Relaxed point defects in Zn2GaO2N (Cmc21)

Each is one defect in a periodic cell, named by the atoms that it adds and removes. Nearby atoms may have rearranged, and its site needn't be the most stable one. Unless it was free, the lattice is the bulk crystal's, which may come from another functional.

One interstitial Zn atom (Ga12N12O24Zn25), loosely relaxed in r2SCAN:
73
Lattice="-9.6069 0 0 -4.8034 8.3851 0 0 0 -10.4584" pbc="T T T"
O -6.386 1.836 -9.889
O -3.268 1.837 -9.947
O -11.136 4.62 -9.947
O -8.03 4.654 -9.887
O -12.899 7.44 -9.89
O -6.356 7.405 -9.876
N -4.814 4.722 -9.782
N -9.627 7.51 -9.773
N -9.681 1.973 -9.748
Zn -1.805 2.848 -9.043
Zn -6.336 1.86 -7.877
Zn -8.024 4.641 -7.865
Ga -4.779 4.711 -7.897
Zn -12.864 7.418 -7.876
Zn -6.35 7.41 -7.856
Ga -9.598 7.518 -7.892
Ga -9.486 1.871 -7.792
Zn -11.107 4.792 -7.66
Zn -3.317 1.739 -7.611
O -3.225 3.747 -7.267
O -6.322 3.757 -7.291
O -8.068 6.553 -7.284
O -7.996 0.927 -7.244
O -1.493 0.945 -7.25
N -9.58 3.667 -7.169
N -4.79 6.456 -7.18
O -11.146 6.628 -7.217
N -4.877 0.836 -7.101
Ga -9.582 3.662 -5.263
Zn -6.35 3.733 -5.273
Zn -8.057 6.546 -5.263
Ga -4.801 6.455 -5.299
Ga -4.836 0.846 -5.215
Zn -8.028 0.93 -5.21
Zn -1.538 0.932 -5.208
Zn -3.246 3.74 -5.209
Zn -11.166 6.568 -5.184
O -3.265 1.809 -4.673
O -11.135 4.626 -4.688
O -8.047 4.629 -4.687
O -6.346 7.402 -4.676
O -6.353 1.837 -4.628
N -9.589 1.911 -4.569
N -4.811 4.711 -4.584
O -12.884 7.409 -4.637
N -9.594 7.489 -4.514
Zn -3.268 1.815 -2.655
Ga -9.592 1.921 -2.691
Zn -11.141 4.653 -2.664
Zn -8.025 4.653 -2.686
Ga -4.833 4.734 -2.713
Zn -6.361 7.403 -2.673
Zn -6.371 1.842 -2.614
Zn -12.873 7.425 -2.621
Ga -9.606 7.508 -2.635
O -3.261 3.759 -2.163
O -1.534 0.954 -2.104
O -6.341 3.762 -2.051
O -8.081 0.959 -2.026
N -9.58 3.68 -1.998
O -11.157 6.549 -2.041
O -8.061 6.549 -2.039
N -4.816 0.877 -1.928
N -4.816 6.458 -1.938
Zn -3.396 3.823 -0.238
Zn -1.534 0.821 -0.149
Ga -9.492 3.728 -0.144
Ga -4.82 6.459 -0.056
Ga -4.844 0.866 -0.048
Zn -8.092 0.961 -0.021
Zn -6.347 3.748 -0.037
Zn -11.189 6.575 -0.028
Zn -8.069 6.566 -0.03
